Relaxed crystal structures

BaAgPb (P-6m2), relaxed in r2SCAN:
{"group": "P-6m2", "cell": {"a": 5.107, "c": 12.951}, "sites": [["Ba", "1a", 0, 0, 0], ["Ba", "2g", 0, 0, 0.3261], ["Ag", "1d", "1/3", "2/3", 0.5], ["Ag", "2i", "2/3", "1/3", 0.1624], ["Pb", "1f", "2/3", "1/3", 0.5], ["Pb", "2h", "1/3", "2/3", 0.1396]]}

YbAgPb (P-6m2), relaxed in r2SCAN:
{"group": "P-6m2", "cell": {"a": 4.869, "c": 10.966}, "sites": [["Yb", "1a", 0, 0, 0], ["Yb", "2g", 0, 0, 0.3332], ["Ag", "1d", "1/3", "2/3", 0.5], ["Ag", "2i", "2/3", "1/3", 0.1989], ["Pb", "1f", "2/3", "1/3", 0.5], ["Pb", "2h", "1/3", "2/3", 0.1514]]}

LiCaPb (P-6m2), relaxed in r2SCAN:
{"group": "P-6m2", "cell": {"a": 4.95, "c": 3.672}, "sites": [["Ca", "1a", 0, 0, 0], ["Pb", "1d", "1/3", "2/3", 0.5], ["Li", "1f", "2/3", "1/3", 0.5]]}

Li2Ca3AgPb3 (P-6m2), relaxed in r2SCAN:
{"group": "P-6m2", "cell": {"a": 4.929, "c": 11.076}, "sites": [["Ca", "1a", 0, 0, 0], ["Ca", "2g", 0, 0, 0.3325], ["Pb", "1d", "1/3", "2/3", 0.5], ["Li", "2i", "2/3", "1/3", 0.1726], ["Ag", "1f", "2/3", "1/3", 0.5], ["Pb", "2h", "1/3", "2/3", 0.165]]}

CaAgPb (P-6m2), relaxed in r2SCAN:
{"group": "P-6m2", "cell": {"a": 4.925, "c": 3.68}, "sites": [["Ca", "1a", 0, 0, 0], ["Pb", "1d", "1/3", "2/3", 0.5], ["Ag", "1f", "2/3", "1/3", 0.5]]}

Ca3AgHg2Pb3 (P-6m2), relaxed in r2SCAN:
{"group": "P-6m2", "cell": {"a": 4.9, "c": 11.881}, "sites": [["Ca", "1a", 0, 0, 0], ["Ca", "2g", 0, 0, 0.3419], ["Pb", "1d", "1/3", "2/3", 0.5], ["Hg", "2i", "2/3", "1/3", 0.1269], ["Ag", "1f", "2/3", "1/3", 0.5], ["Pb", "2h", "1/3", "2/3", 0.2033]]}

Ca3Mg2AgPb3 (P-6m2), relaxed in r2SCAN:
{"group": "P-6m2", "cell": {"a": 4.915, "c": 11.913}, "sites": [["Ca", "1a", 0, 0, 0], ["Ca", "2g", 0, 0, 0.3422], ["Pb", "1d", "1/3", "2/3", 0.5], ["Mg", "2i", "2/3", "1/3", 0.144], ["Ag", "1f", "2/3", "1/3", 0.5], ["Pb", "2h", "1/3", "2/3", 0.1952]]}

Li2Ca3PdPb3 (P-6m2), relaxed in r2SCAN:
{"group": "P-6m2", "cell": {"a": 4.887, "c": 10.822}, "sites": [["Ca", "1a", 0, 0, 0], ["Ca", "2g", 0, 0, 0.3387], ["Pb", "1d", "1/3", "2/3", 0.5], ["Li", "2i", "2/3", "1/3", 0.1894], ["Pd", "1f", "2/3", "1/3", 0.5], ["Pb", "2h", "1/3", "2/3", 0.1645]]}

LiSrPb (P-6m2), relaxed in r2SCAN:
{"group": "P-6m2", "cell": {"a": 5.108, "c": 3.91}, "sites": [["Sr", "1a", 0, 0, 0], ["Pb", "1d", "1/3", "2/3", 0.5], ["Li", "1f", "2/3", "1/3", 0.5]]}

Ca2YAg3Pb3 (P-6m2), relaxed in PBEsol:
{"group": "P-6m2", "cell": {"a": 4.836, "c": 10.98}, "sites": [["Y", "1a", 0, 0, 0], ["Ca", "2g", 0, 0, 0.3346], ["Pb", "1d", "1/3", "2/3", 0.5], ["Ag", "2i", "2/3", "1/3", 0.1324], ["Ag", "1f", "2/3", "1/3", 0.5], ["Pb", "2h", "1/3", "2/3", 0.1707]]}

Ca3Ag2ZnPb3 (P-6m2), relaxed in PBEsol:
{"group": "P-6m2", "cell": {"a": 4.85, "c": 10.96}, "sites": [["Ca", "1a", 0, 0, 0], ["Ca", "2g", 0, 0, 0.327], ["Pb", "1d", "1/3", "2/3", 0.5], ["Ag", "2i", "2/3", "1/3", 0.1818], ["Zn", "1f", "2/3", "1/3", 0.5], ["Pb", "2h", "1/3", "2/3", 0.1596]]}

Ca3Ag2ZnPb3 (P-6m2), relaxed in r2SCAN:
{"group": "P-6m2", "cell": {"a": 4.849, "c": 11.507}, "sites": [["Ca", "1a", 0, 0, 0], ["Ca", "2g", 0, 0, 0.3219], ["Pb", "1d", "1/3", "2/3", 0.5], ["Ag", "2i", "2/3", "1/3", 0.1718], ["Zn", "1f", "2/3", "1/3", 0.5], ["Pb", "2h", "1/3", "2/3", 0.1484]]}

LiCa3Ag2Pb3 (P-6m2), relaxed in r2SCAN:
{"group": "P-6m2", "cell": {"a": 4.923, "c": 11.064}, "sites": [["Ca", "1a", 0, 0, 0], ["Ca", "2g", 0, 0, 0.334], ["Pb", "1d", "1/3", "2/3", 0.5], ["Ag", "2i", "2/3", "1/3", 0.1559], ["Li", "1f", "2/3", "1/3", 0.5], ["Pb", "2h", "1/3", "2/3", 0.1718]]}
